Relaxed point defects in TlKGa2S4 (C2/c)

Each is one defect in a periodic cell, named by the atoms that it adds and removes. Nearby atoms may have rearranged, and its site needn't be the most stable one. Unless it was free, the lattice is the bulk crystal's, which may come from another functional.

One interstitial Ga atom (Ga17K8S32Tl8, charge +1), loosely relaxed in r2SCAN:
65
Lattice="0 -10.4147 0 -10.4184 0 0.005 2.6064 0 -14.7823" pbc="T T T"
Ga -0.498 -8.184 -14.425
S -3.36 -8.273 -13.712
S 1.96 -3.258 -13.719
S -5.879 -0.608 -13.655
S -0.871 -5.599 -13.625
K -5.885 -5.789 -13.173
K -0.474 -0.917 -13.187
Tl -3.327 -3.181 -13.102
Tl 2.28 -8.631 -12.983
Ga -4.515 -9.724 -12.337
Ga 0.676 -4.502 -12.291
Ga -7.173 -1.969 -12.326
Ga -2.107 -7.01 -12.238
S -0.623 -8.383 -11.184
S -8.461 -5.934 -11.087
S -3.183 -0.684 -11.129
S -8.457 -0.581 -11.054
S -5.888 -8.467 -11.026
S -3.359 -5.687 -10.962
S -5.795 -3.239 -11.049
S -0.7 -3.241 -10.997
Ga -1.93 -9.699 -9.846
Ga -7.191 -4.543 -9.796
Ga -4.577 -7.143 -9.713
Ga 0.68 -1.95 -9.747
Tl -8.506 -8.491 -9.018
K -0.632 -5.854 -8.975
Tl -3.224 -3.198 -9.004
K -5.833 -0.652 -8.991
S -0.593 -0.543 -8.477
S -3.222 -8.446 -8.426
S -5.936 -5.87 -8.408
S -8.447 -3.249 -8.39
S 0.641 -7.182 -6.358
S -4.58 -1.981 -6.362
S -7.113 -9.783 -6.345
S -2.018 -4.702 -6.336
K -1.948 -9.795 -5.782
Tl -4.513 -7.15 -5.792
K -7.195 -4.572 -5.768
Tl 0.699 -1.926 -5.722
Ga -8.458 -8.492 -5.037
Ga -0.663 -5.932 -4.951
Ga -3.265 -3.297 -5.044
Ga -5.834 -0.677 -4.963
S -1.887 -2.047 -3.766
S -9.7 -9.857 -3.727
S -4.531 -9.727 -3.68
S -7.136 -7.171 -3.722
S -4.582 -4.626 -3.729
S 0.616 -4.526 -3.695
S -7.22 -1.962 -3.69
S -2.016 -7.227 -3.642
Ga -3.244 -0.76 -2.488
Ga -0.576 -8.521 -2.443
Ga -8.509 -5.895 -2.418
Ga -5.855 -3.26 -2.419
Tl -4.792 -7.001 -1.976
Tl -9.747 -1.998 -1.7
K -7.154 -9.803 -1.58
K -1.993 -4.56 -1.593
S -1.676 -10.108 -1.175
S -7.132 -4.623 -1.091
S -4.545 -1.978 -1.056
S -9.768 -7.213 -1.02

One interstitial Ga atom (Ga17K8S32Tl8, charge +2, atomic moments summing to 0.7 μB), loosely relaxed in r2SCAN:
65
Lattice="0 -10.4147 0 -10.4184 0 0.005 2.6064 0 -14.7823" pbc="T T T"
Ga -0.714 -8.21 -14.532
S -3.171 -8.406 -13.727
S -0.722 -5.82 -13.66
S 2.025 -3.308 -13.722
S -5.809 -0.67 -13.676
K -5.885 -5.774 -13.176
K -0.441 -0.972 -13.157
Tl -3.369 -3.163 -13.127
Tl 2.273 -8.651 -12.947
Ga -4.45 -9.833 -12.328
Ga 0.786 -4.576 -12.293
Ga -7.13 -1.995 -12.324
Ga -2.038 -7.06 -12.186
S -0.572 -8.445 -11.17
S -5.801 -8.477 -11.115
S -8.395 -5.997 -11.066
S -0.66 -3.333 -11.066
S -3.128 -0.757 -11.107
S -8.436 -0.636 -11.055
S -3.326 -5.703 -11.012
S -5.771 -3.258 -11.023
Ga -1.897 -9.745 -9.83
Ga -7.148 -4.577 -9.774
Ga 0.679 -2.01 -9.774
Ga -4.523 -7.166 -9.743
Tl -8.521 -8.531 -8.974
K -0.609 -5.85 -8.966
Tl -3.209 -3.205 -8.998
K -5.809 -0.626 -8.987
S -0.595 -0.621 -8.476
S -3.187 -8.465 -8.437
S -5.872 -5.909 -8.419
S -8.466 -3.309 -8.405
S -4.567 -1.931 -6.358
S -7.248 -9.835 -6.328
S 0.59 -7.202 -6.338
S -2.003 -4.6 -6.323
Tl -4.447 -7.09 -5.854
K -1.961 -9.787 -5.77
K -7.195 -4.567 -5.784
Tl 0.699 -1.901 -5.754
Ga -8.531 -8.505 -4.992
Ga -0.675 -5.878 -4.961
Ga -3.251 -3.211 -5.011
Ga -5.882 -0.662 -4.976
S -4.609 -9.669 -3.709
S -7.173 -7.14 -3.739
S -4.589 -4.566 -3.722
S 0.611 -4.481 -3.707
S -1.916 -1.954 -3.669
S -7.261 -1.945 -3.696
S 0.63 -9.834 -3.641
S -2.043 -7.15 -3.647
Ga -3.377 -0.693 -2.489
Ga -0.607 -8.388 -2.427
Ga -8.534 -5.853 -2.426
Ga -5.885 -3.212 -2.423
Tl -4.848 -6.909 -2.03
Tl -9.695 -2.05 -1.682
K -7.197 -9.754 -1.599
K -1.99 -4.545 -1.601
S -1.948 -9.826 -1.092
S -7.133 -4.603 -1.1
S -9.788 -7.137 -1
S -4.618 -1.913 -1.025

One interstitial Tl atom (Ga16K8S32Tl9, charge +3), relaxed in r2SCAN:
65
Lattice="0 -10.4147 0 -10.4184 0 0.005 2.6064 0 -14.7823" pbc="T T T"
Tl -2.442 -4.184 -14.317
S -3.284 -8.49 -13.713
S 1.85 -3.195 -13.74
S -0.629 -5.858 -13.65
S -5.736 -0.736 -13.567
K -0.675 -0.598 -13.166
K -5.978 -5.766 -13.142
Tl 1.981 -8.469 -13.049
Tl -3.791 -2.534 -12.491
Ga -2.084 -7.214 -12.283
Ga -7.304 -1.916 -12.345
Ga -4.625 -9.601 -12.249
Ga 0.651 -4.385 -12.222
S -0.595 -8.44 -11.132
S 1.876 -5.881 -11.053
S -3.327 -5.736 -11.141
S 1.893 -0.525 -11.09
S -6.004 -8.359 -11
S -5.932 -3.205 -11.031
S -0.796 -3.16 -11.01
S -3.432 -0.554 -10.806
Ga -4.554 -7.102 -9.778
Ga 0.635 -1.904 -9.767
Ga -1.873 -9.643 -9.696
Ga -7.258 -4.591 -9.703
K -0.71 -5.841 -8.951
Tl -8.566 -8.514 -8.916
K -6.041 -0.711 -8.878
Tl -3.448 -3.455 -8.747
S -3.181 -8.309 -8.405
S -5.801 -5.755 -8.408
S -8.451 -3.172 -8.396
S -0.535 -0.505 -8.394
S -6.984 -9.598 -6.281
S 0.788 -7.06 -6.326
S -4.417 -1.87 -6.29
S -1.822 -4.465 -6.242
Tl 0.469 -2.132 -5.757
K -1.983 -9.813 -5.741
Tl -4.678 -7.312 -5.721
K -7.196 -4.623 -5.747
Ga -5.825 -0.643 -4.969
Ga -8.44 -8.441 -4.945
Ga -0.569 -5.879 -4.932
Ga -3.242 -3.264 -4.909
S -7.286 -1.92 -3.795
S 0.658 -9.844 -3.742
S -1.972 -7.197 -3.724
S -4.543 -4.638 -3.653
S -7.033 -7.236 -3.591
S -9.687 -4.527 -3.585
S -1.842 -2.065 -3.554
S -4.55 -9.795 -3.548
Ga -5.896 -3.187 -2.603
Ga -0.593 -8.478 -2.434
Ga -8.45 -6.001 -2.382
Ga -3.155 -0.708 -2.364
Tl -4.357 -7.435 -1.762
Tl -9.782 -1.906 -1.724
K -7.272 -9.761 -1.561
K -1.752 -4.752 -1.626
S -7.205 -4.419 -1.097
S -1.924 -9.748 -1.038
S -9.745 -7.221 -0.976
S -4.691 -1.944 -1.037

One interstitial Tl atom (Ga16K8S32Tl9, charge +1), loosely relaxed in r2SCAN:
65
Lattice="0 -10.4147 0 -10.4184 0 0.005 2.6064 0 -14.7823" pbc="T T T"
S -3.205 -8.44 -13.677
S 1.971 -3.269 -13.662
S -5.777 -0.654 -13.588
S -0.179 -6.219 -13.478
K -5.886 -5.797 -13.105
K -0.613 -0.689 -13.131
Tl 1.992 -8.447 -13.004
Tl -3.602 -2.772 -12.815
Ga -1.876 -7.226 -12.259
Ga -7.187 -1.935 -12.293
Ga -4.532 -9.658 -12.243
Ga 0.771 -4.556 -12.193
S -3.196 -5.765 -11.128
S -0.539 -8.537 -11.002
S -5.887 -8.377 -10.966
S -0.684 -3.26 -11.026
S -5.82 -3.203 -10.983
S 1.942 -0.575 -11.043
S -8.379 -5.914 -10.885
S -3.299 -0.63 -10.907
Ga -1.924 -9.727 -9.668
Ga -4.455 -7.096 -9.747
Ga 0.682 -1.964 -9.746
Ga -7.123 -4.515 -9.64
Tl -8.546 -8.517 -8.982
K -0.7 -5.856 -8.948
Tl -3.316 -3.3 -8.939
K -5.93 -0.629 -8.915
S -5.645 -5.694 -8.368
S -0.597 -0.637 -8.379
S -3.15 -8.337 -8.335
S -8.395 -3.152 -8.317
S -7.04 -9.502 -6.315
S 0.686 -7.054 -6.339
S -2.03 -4.488 -6.251
S -4.524 -1.869 -6.293
Tl 0.337 -2.171 -5.763
K -2 -9.809 -5.727
Tl -4.71 -7.238 -5.698
K -7.217 -4.579 -5.726
Ga -0.704 -5.855 -4.984
Ga -5.914 -0.579 -5.015
Ga -8.492 -8.373 -4.935
Ga -3.37 -3.234 -4.86
S -7.394 -1.826 -3.85
S 0.612 -9.79 -3.735
S -4.584 -9.706 -3.678
S -2.053 -7.169 -3.715
S 0.562 -4.476 -3.702
S -7.134 -7.129 -3.577
S -4.695 -4.538 -3.545
S -1.976 -2.025 -3.517
Ga -6.083 -3.046 -2.511
Ga -0.651 -8.439 -2.436
Ga -8.577 -5.837 -2.419
Ga -3.34 -0.665 -2.359
Tl -4.268 -7.61 -1.648
K -1.736 -4.741 -1.554
Tl -9.818 -1.898 -1.649
K -7.306 -9.67 -1.548
S -2.033 -9.691 -1.057
S -7.623 -4.178 -1.147
S -9.82 -7.145 -1.008
S -4.873 -1.74 -1.025
Tl -4.902 -4.768 -0.15

One interstitial Tl atom (Ga16K8S32Tl9, charge +2, atomic moments summing to 0.7 μB), relaxed in r2SCAN:
65
Lattice="0 -10.4147 0 -10.4184 0 0.005 2.6064 0 -14.7823" pbc="T T T"
Tl -2.342 -4.567 -14.609
S -3.248 -8.463 -13.695
S 1.936 -3.254 -13.7
S -5.819 -0.642 -13.58
S -0.329 -6.12 -13.539
K -5.932 -5.777 -13.116
K -0.657 -0.657 -13.141
Tl 2.023 -8.507 -13.025
Tl -3.717 -2.639 -12.751
Ga -1.971 -7.254 -12.252
Ga -7.247 -1.926 -12.304
Ga -4.586 -9.63 -12.239
Ga 0.741 -4.49 -12.201
S -3.239 -5.755 -11.143
S 1.904 -0.554 -11.053
S -0.562 -8.513 -11.039
S -5.944 -8.363 -10.966
S -5.865 -3.196 -11.006
S -0.736 -3.234 -11.04
S -8.44 -5.909 -10.942
S -3.355 -0.605 -10.891
Ga -4.497 -7.086 -9.759
Ga 0.643 -1.952 -9.757
Ga -1.928 -9.706 -9.675
Ga -7.168 -4.537 -9.671
Tl -8.575 -8.534 -8.931
K -0.7 -5.848 -8.936
Tl -3.351 -3.333 -8.888
K -5.966 -0.654 -8.898
S -3.167 -8.315 -8.361
S -5.688 -5.695 -8.383
S -8.434 -3.171 -8.355
S -0.609 -0.616 -8.382
S -7.044 -9.57 -6.288
S 0.708 -7.074 -6.318
S -1.938 -4.47 -6.257
S -4.494 -1.883 -6.283
K -1.987 -9.802 -5.732
Tl -4.672 -7.237 -5.719
K -7.197 -4.592 -5.742
Tl 0.44 -2.116 -5.75
Ga -0.656 -5.853 -4.965
Ga -5.874 -0.607 -4.988
Ga -8.476 -8.409 -4.93
Ga -3.299 -3.244 -4.889
S -7.336 -1.865 -3.797
S 0.626 -9.814 -3.714
S -2.023 -7.174 -3.715
S 0.638 -4.495 -3.66
S -4.574 -9.724 -3.624
S -7.09 -7.177 -3.588
S -4.604 -4.581 -3.581
S -1.908 -2.015 -3.557
Ga -5.969 -3.107 -2.549
Ga -0.645 -8.452 -2.422
Ga -8.523 -5.912 -2.412
Ga -3.262 -0.672 -2.372
Tl -4.35 -7.483 -1.755
Tl -9.83 -1.872 -1.703
K -1.75 -4.712 -1.601
K -7.281 -9.726 -1.548
S -7.406 -4.314 -1.132
S -2.006 -9.709 -1.046
S -9.803 -7.158 -1
S -4.733 -1.869 -1.029

S in place of one K atom (Ga16K7S33Tl8, charge +1), loosely relaxed in r2SCAN:
64
Lattice="0 -10.4147 0 -10.4184 0 0.005 2.6064 0 -14.7823" pbc="T T T"
S 1.66 -2.958 -13.879
S -3.136 -8.579 -13.738
S -0.664 -5.833 -13.746
S -5.851 -0.628 -13.731
Tl 2.194 -8.573 -13.307
Tl -3.159 -3.473 -13.328
K -0.719 -0.565 -13.195
Ga -7.316 -1.85 -12.552
Ga 0.557 -4.387 -12.531
Ga -1.95 -7.187 -12.385
Ga -4.519 -9.75 -12.348
S -6.429 -5.285 -12.344
S -8.215 -5.738 -11.407
S -5.993 -3.495 -11.406
S -5.923 -8.492 -11.082
S -0.53 -8.443 -11.103
S -3.209 -5.793 -11.105
S -3.251 -0.755 -11.072
S -0.666 -3.34 -10.968
S -8.328 -0.645 -10.957
Ga -4.524 -7.177 -9.899
Ga -1.941 -9.743 -9.849
Ga 0.697 -1.98 -9.789
Ga -7.174 -4.553 -9.569
Tl -3.198 -3.273 -9.002
Tl -8.588 -8.659 -8.94
K -0.832 -6.023 -8.904
K -5.62 -0.386 -8.88
S -3.23 -8.441 -8.464
S -5.783 -5.856 -8.463
S -0.58 -0.608 -8.49
S -8.474 -3.289 -8.343
S 0.694 -7.15 -6.367
S -4.57 -1.987 -6.366
S -7.168 -9.773 -6.314
S -1.933 -4.545 -6.336
K -1.94 -9.785 -5.793
K -7.132 -4.6 -5.718
Tl -4.544 -7.19 -5.616
Tl 0.65 -1.941 -5.624
Ga -8.469 -8.457 -4.961
Ga -0.628 -5.878 -4.988
Ga -3.26 -3.258 -4.983
Ga -5.842 -0.682 -4.975
S 0.651 -9.815 -3.696
S -4.557 -9.72 -3.707
S -7.112 -7.187 -3.656
S -2.014 -7.175 -3.744
S -4.539 -4.624 -3.694
S -9.752 -4.517 -3.7
S -7.216 -1.964 -3.706
S -1.893 -1.971 -3.704
Ga -0.649 -8.438 -2.421
Ga -8.481 -5.884 -2.375
Ga -5.855 -3.266 -2.419
Ga -3.259 -0.675 -2.423
Tl -4.612 -7.135 -1.654
K -1.914 -4.632 -1.665
Tl -9.74 -1.965 -1.733
K -7.152 -9.78 -1.603
S -1.96 -9.761 -1.09
S -7.155 -4.561 -1.063
S -4.57 -1.954 -1.052
S -9.826 -7.131 -1.021

S in place of one K atom (Ga16K7S33Tl8, charge +3), loosely relaxed in r2SCAN:
64
Lattice="0 -10.4147 0 -10.4184 0 0.005 2.6064 0 -14.7823" pbc="T T T"
S -5.133 -4.266 -14.177
S -3.595 -8.17 -13.761
S 1.768 -3.083 -13.802
S -5.993 -0.645 -13.805
S -1.137 -5.537 -13.698
Tl -6.289 -6.641 -13.248
K -0.48 -0.629 -13.179
Ga -4.622 -9.824 -12.528
Ga 0.574 -4.495 -12.522
Tl -3.087 -3.742 -12.437
Ga -7.229 -1.939 -12.4
Ga -2.097 -7.172 -12.345
S 2.033 -5.959 -11.53
S -6.015 -8.407 -11.293
S -3.311 -0.776 -11.306
S -0.672 -8.487 -11.206
S -5.836 -3.227 -11.103
S -0.748 -3.35 -11.046
S 1.936 -0.597 -11.033
S -3.198 -5.878 -10.781
Ga -2.05 -9.793 -9.957
Ga -7.231 -4.622 -9.975
Ga -4.725 -7.236 -9.755
Ga 0.648 -1.926 -9.782
Tl -8.531 -8.487 -9.226
K -5.886 -0.719 -8.969
K -0.622 -5.929 -8.905
Tl -3.034 -3.025 -8.717
S -8.698 -3.534 -8.582
S -3.52 -8.726 -8.547
S -6.182 -6.043 -8.535
S -0.822 -0.717 -8.535
S -7.318 -9.943 -6.314
S 0.645 -7.193 -6.313
S -4.71 -2.14 -6.335
S -1.991 -4.672 -6.25
K -1.94 -9.735 -5.811
K -7.218 -4.622 -5.781
Tl -4.507 -7.125 -5.657
Tl 0.706 -1.909 -5.671
Ga -8.481 -8.504 -4.977
Ga -3.313 -3.316 -4.96
Ga -5.924 -0.744 -4.969
Ga -0.584 -5.9 -4.902
S -4.573 -9.779 -3.765
S -7.064 -7.274 -3.671
S -1.931 -1.991 -3.743
S -9.757 -9.839 -3.622
S -1.969 -7.139 -3.565
S -4.569 -4.679 -3.606
S -7.27 -2.023 -3.616
S -9.748 -4.562 -3.527
Ga -0.718 -8.577 -2.373
Ga -8.505 -6.076 -2.431
Ga -5.737 -3.152 -2.431
Ga -3.296 -0.715 -2.44
K -7.106 -9.886 -1.598
Tl -4.387 -7.44 -1.622
K -2.031 -4.519 -1.592
Tl -9.988 -1.798 -1.633
S -2.013 -9.833 -1.055
S -6.827 -4.936 -1.094
S -4.574 -1.938 -0.959
S -9.597 -7.386 -0.904

S in place of one K atom (Ga16K7S33Tl8, charge -1), relaxed in r2SCAN:
64
Lattice="0 -10.4147 0 -10.4184 0 0.005 2.6064 0 -14.7823" pbc="T T T"
S -3.115 -8.562 -13.718
S -0.585 -5.883 -13.666
S 1.747 -2.994 -13.649
S -5.879 -0.574 -13.616
Tl 2.165 -8.183 -13.105
Tl -3.656 -3.328 -13.085
K -0.66 -0.639 -13.116
Ga -4.509 -9.708 -12.309
Ga -1.946 -7.167 -12.332
Ga 0.634 -4.479 -12.308
Ga -7.217 -1.875 -12.277
S -5.891 -8.425 -11.056
S -8.455 -5.859 -11.08
S -3.225 -5.774 -11.077
S -0.562 -8.441 -11.028
S -0.728 -3.21 -11
S -5.838 -3.133 -10.977
S -3.231 -0.68 -11.025
S -8.484 -0.527 -10.951
Ga -1.946 -9.714 -9.759
Ga -4.528 -7.118 -9.816
Ga -7.164 -4.52 -9.792
Ga 0.669 -1.955 -9.722
Tl -8.402 -8.39 -9.129
Tl -3.235 -3.23 -9.132
K -0.641 -5.826 -9.013
K -5.791 -0.572 -8.974
S -5.846 -5.831 -8.452
S -3.26 -8.42 -8.392
S -8.493 -3.303 -8.358
S -0.684 -0.654 -8.396
S -7.278 -9.983 -6.358
S 0.618 -7.216 -6.43
S -1.953 -4.604 -6.32
S -4.632 -2.07 -6.327
K -2.009 -9.835 -5.785
K -7.106 -4.567 -5.777
Tl -4.459 -7.106 -5.736
Tl 0.648 -1.996 -5.72
Ga -8.521 -8.55 -5.086
Ga -0.611 -5.915 -5.009
Ga -3.267 -3.305 -4.969
Ga -5.909 -0.754 -4.956
S 0.622 -9.911 -3.796
S -7.082 -7.31 -3.844
S -4.593 -9.773 -3.738
S -1.991 -7.201 -3.733
S -9.716 -4.572 -3.713
S -1.915 -2.033 -3.672
S -4.491 -4.696 -3.643
S -7.251 -2.032 -3.607
Ga -8.483 -6.086 -2.569
Ga -0.631 -8.549 -2.486
Ga -5.769 -3.273 -2.436
Ga -3.302 -0.725 -2.434
K -7.239 -9.751 -1.57
Tl -4.293 -7.441 -1.561
K -1.749 -4.674 -1.516
Tl -9.763 -1.949 -1.5
S -6.961 -4.917 -1.221
S -2.049 -9.733 -1.122
S -9.722 -7.313 -1.123
S -4.596 -1.964 -1.012
S -8.477 -4.15 -0.018

S in place of one K atom (Ga16K7S33Tl8, charge -3), relaxed in r2SCAN:
64
Lattice="0 -10.4147 0 -10.4184 0 0.005 2.6064 0 -14.7823" pbc="T T T"
S -5.128 -6.447 -13.912
S 1.878 -3.178 -13.731
S -2.773 -8.95 -13.564
S -0.6 -5.904 -13.592
S -5.776 -0.614 -13.618
Tl -7.443 -7.877 -13.249
Tl -3.876 -4.049 -13.222
K -0.533 -0.771 -13.159
Ga -7.166 -1.941 -12.369
Ga -1.831 -7.308 -12.267
Ga 0.689 -4.534 -12.295
Ga -4.379 -9.845 -12.216
S -5.8 -3.208 -11.064
S -8.439 -0.584 -11.062
S -8.437 -5.885 -10.991
S -0.642 -3.24 -10.975
S -0.462 -8.529 -10.941
S -3.055 -5.914 -10.938
S -5.719 -8.617 -10.823
S -3.17 -0.776 -10.832
Ga -7.101 -4.541 -9.801
Ga -1.883 -9.745 -9.668
Ga -4.415 -7.192 -9.685
Ga 0.746 -1.951 -9.747
Tl -8.404 -8.465 -9.211
Tl -3.293 -3.356 -9.214
K -0.581 -5.847 -8.986
K -5.95 -0.759 -8.963
S -5.732 -5.778 -8.437
S -8.333 -3.209 -8.365
S -0.488 -0.604 -8.357
S -3.072 -8.379 -8.247
S -4.433 -1.756 -6.454
S -7.053 -9.515 -6.401
S 0.719 -7.034 -6.436
S -1.942 -4.448 -6.444
K -2.031 -9.897 -5.776
K -7.267 -4.648 -5.78
Tl 0.521 -2.052 -5.753
Tl -4.687 -7.189 -5.649
Ga -0.728 -5.854 -5.099
Ga -3.302 -3.197 -5.089
Ga -5.808 -0.503 -5.095
Ga -8.502 -8.386 -5.025
S -2.156 -7.198 -3.984
S -7.267 -1.79 -3.966
S -4.65 -4.53 -3.864
S 0.608 -9.803 -3.838
S 0.487 -4.44 -3.802
S -4.607 -9.62 -3.689
S -1.959 -1.998 -3.701
S -7.211 -7.136 -3.621
Ga -5.921 -3.067 -2.663
Ga -0.8 -8.45 -2.627
Ga -8.648 -5.791 -2.467
Ga -3.322 -0.633 -2.468
Tl -9.851 -1.962 -1.655
K -2.215 -4.802 -1.649
K -7.126 -9.737 -1.539
S -7.428 -4.167 -1.388
S -10.151 -6.992 -1.293
S -1.906 -9.831 -1.189
S -4.67 -1.9 -1.153
Tl -5.612 -6.611 -0.815

S in place of one K atom (Ga16K7S33Tl8, charge +2, atomic moments summing to 0.7 μB), loosely relaxed in r2SCAN:
64
Lattice="0 -10.4147 0 -10.4184 0 0.005 2.6064 0 -14.7823" pbc="T T T"
S -5.369 -4.312 -14.336
S -3.595 -8.203 -13.764
S 1.779 -3.067 -13.752
S -0.98 -5.614 -13.728
S -5.779 -0.802 -13.738
K -0.377 -0.518 -13.122
Tl -5.98 -6.491 -12.952
Tl -3.052 -3.169 -12.926
Ga 0.603 -4.514 -12.462
Ga -4.567 -9.826 -12.44
Ga -2.106 -7.075 -12.367
Ga -7.206 -1.942 -12.348
S -8.309 -5.944 -11.444
S -5.975 -8.483 -11.175
S -0.679 -8.355 -11.172
S -3.229 -0.695 -11.154
S -3.506 -5.792 -11.101
S -5.845 -3.26 -11.085
S -0.703 -3.332 -11.005
S -8.432 -0.602 -10.985
Ga -1.955 -9.703 -9.866
Ga -7.211 -4.598 -9.88
Ga 0.677 -1.975 -9.763
Ga -4.618 -7.223 -9.736
Tl -8.613 -8.55 -9.152
K -0.689 -5.887 -8.959
Tl -3.414 -3.388 -8.979
K -5.821 -0.676 -8.948
S -6.023 -5.974 -8.481
S -8.615 -3.489 -8.464
S -0.639 -0.58 -8.503
S -3.367 -8.577 -8.437
S 0.576 -7.249 -6.358
S -7.331 -9.98 -6.323
S -2.053 -4.701 -6.286
S -4.709 -2.144 -6.319
K -1.963 -9.821 -5.781
Tl -4.512 -7.16 -5.674
K -7.202 -4.651 -5.749
Tl 0.682 -1.954 -5.749
Ga -8.536 -8.548 -5.013
Ga -0.665 -5.946 -4.952
Ga -3.334 -3.354 -4.958
Ga -5.953 -0.784 -4.959
S -4.613 -9.808 -3.76
S 0.616 -9.885 -3.662
S -7.138 -7.312 -3.701
S -1.963 -2.041 -3.71
S -2.017 -7.228 -3.64
S -4.559 -4.712 -3.567
S 0.632 -4.585 -3.643
S -7.286 -2.057 -3.582
Ga -8.622 -6.133 -2.494
Ga -0.668 -8.544 -2.362
Ga -5.744 -3.194 -2.421
Ga -3.303 -0.717 -2.443
Tl -9.966 -1.857 -1.675
K -7.189 -9.854 -1.615
Tl -4.328 -7.488 -1.591
K -1.928 -4.641 -1.566
S -2.038 -9.815 -1.082
S -6.922 -5.016 -1.141
S -4.616 -1.927 -0.954
S -9.837 -7.205 -0.921

S in place of one K atom (Ga16K7S33Tl8, charge -2, atomic moments summing to 0.7 μB), loosely relaxed in r2SCAN:
64
Lattice="0 -10.4147 0 -10.4184 0 0.005 2.6064 0 -14.7823" pbc="T T T"
S -4.836 -6.908 -14.209
S 1.869 -3.174 -13.747
S -0.647 -5.886 -13.613
S -5.785 -0.61 -13.624
S -2.879 -8.843 -13.53
Tl -7.552 -8.103 -13.296
Tl -3.682 -4.123 -13.278
K -0.567 -0.721 -13.157
Ga -7.163 -1.961 -12.374
Ga 0.684 -4.533 -12.321
Ga -4.421 -9.876 -12.176
Ga -1.822 -7.277 -12.226
S -8.431 -5.92 -11.069
S -5.789 -3.263 -11.114
S -8.441 -0.61 -11.067
S -0.665 -3.248 -11.01
S -5.771 -8.598 -10.862
S -0.463 -8.536 -10.946
S -3.118 -5.921 -10.946
S -3.164 -0.796 -10.856
Ga -7.115 -4.573 -9.838
Ga 0.716 -1.965 -9.757
Ga -1.894 -9.753 -9.674
Ga -4.457 -7.212 -9.675
Tl -8.419 -8.455 -9.161
Tl -3.306 -3.34 -9.168
K -0.579 -5.826 -8.986
K -5.972 -0.787 -8.958
S -5.787 -5.812 -8.437
S -8.369 -3.256 -8.405
S -0.516 -0.618 -8.365
S -3.097 -8.391 -8.265
S -7.071 -9.541 -6.362
S 0.69 -7.046 -6.417
S -1.961 -4.414 -6.413
S -4.455 -1.727 -6.402
K -7.238 -4.595 -5.788
Tl 0.5 -2.041 -5.765
K -2.009 -9.835 -5.746
Tl -4.699 -7.223 -5.668
Ga -0.734 -5.83 -5.088
Ga -8.526 -8.392 -5.015
Ga -3.304 -3.153 -5.041
Ga -5.827 -0.503 -5.021
S -2.149 -7.142 -3.922
S -7.274 -1.8 -3.873
S -4.647 -4.503 -3.828
S 0.512 -4.403 -3.833
S 0.6 -9.747 -3.747
S -7.215 -7.109 -3.656
S -1.952 -1.941 -3.665
S -4.626 -9.605 -3.624
Ga -0.795 -8.37 -2.554
Ga -5.916 -3.074 -2.586
Ga -8.644 -5.769 -2.519
Ga -3.322 -0.606 -2.408
Tl -9.796 -1.951 -1.668
K -2.156 -4.64 -1.647
K -7.213 -9.65 -1.511
S -7.415 -4.249 -1.325
S -10.18 -6.834 -1.242
Tl -5.239 -6.674 -1.207
S -1.92 -9.762 -1.134
S -4.663 -1.903 -1.086

S in place of one Ga atom (Ga15K8S33Tl8, charge +3), relaxed in r2SCAN:
64
Lattice="0 -10.4147 0 -10.4184 0 0.005 2.6064 0 -14.7823" pbc="T T T"
S 2.005 -3.312 -13.751
S -3.277 -8.451 -13.728
S -0.627 -5.874 -13.686
S -5.826 -0.67 -13.687
K -0.665 -0.659 -13.17
K -5.863 -5.869 -13.069
Tl 1.961 -8.46 -12.967
Tl -3.268 -3.224 -12.962
Ga -1.961 -7.171 -12.354
Ga -7.16 -1.977 -12.367
Ga -4.537 -9.761 -12.323
Ga 0.677 -4.548 -12.34
S 1.944 -0.581 -11.154
S -0.58 -8.484 -11.113
S -3.255 -5.792 -11.101
S -5.794 -3.256 -11.077
S -0.715 -3.245 -11.099
S -5.904 -8.471 -11.041
S 1.946 -5.93 -11.046
S -3.251 -0.72 -11.04
Ga -1.943 -9.754 -9.795
Ga -4.531 -7.155 -9.8
Ga -7.171 -4.545 -9.802
Ga 0.661 -1.941 -9.843
Tl -8.509 -8.521 -9.119
Tl -3.33 -3.309 -9.083
K -0.696 -5.868 -9.035
K -5.921 -0.678 -9.001
S -5.8 -5.805 -8.456
S -0.562 -0.593 -8.455
S -3.178 -8.388 -8.419
S -8.435 -3.187 -8.449
S 0.821 -6.957 -6.364
S -6.994 -9.552 -6.254
S -1.755 -4.396 -6.257
S -4.525 -1.897 -6.315
Tl 0.492 -2.076 -5.962
Tl -4.674 -7.306 -5.945
K -7.031 -4.417 -5.905
K -2.074 -9.9 -5.831
Ga -8.565 -8.47 -5.069
Ga -0.67 -5.938 -5.03
Ga -3.267 -3.237 -4.954
Ga -5.851 -0.643 -4.934
S -9.728 -9.831 -3.733
S -2.04 -7.134 -3.733
S -4.57 -4.675 -3.745
S -7.296 -1.949 -3.738
S -4.575 -9.684 -3.632
S -1.882 -1.985 -3.64
S -7.265 -7.059 -3.521
S -9.684 -4.616 -3.514
Ga -0.715 -8.528 -2.599
Ga -5.777 -3.157 -2.632
S -8.519 -5.892 -2.429
Ga -3.276 -0.683 -2.417
K -7.076 -9.934 -1.52
K -2.189 -4.428 -1.509
Tl -4.304 -7.413 -1.39
Tl -9.933 -1.777 -1.42
S -9.675 -7.03 -1.18
S -7.369 -4.732 -1.241
S -1.923 -9.722 -1.096
S -4.622 -1.996 -1.064
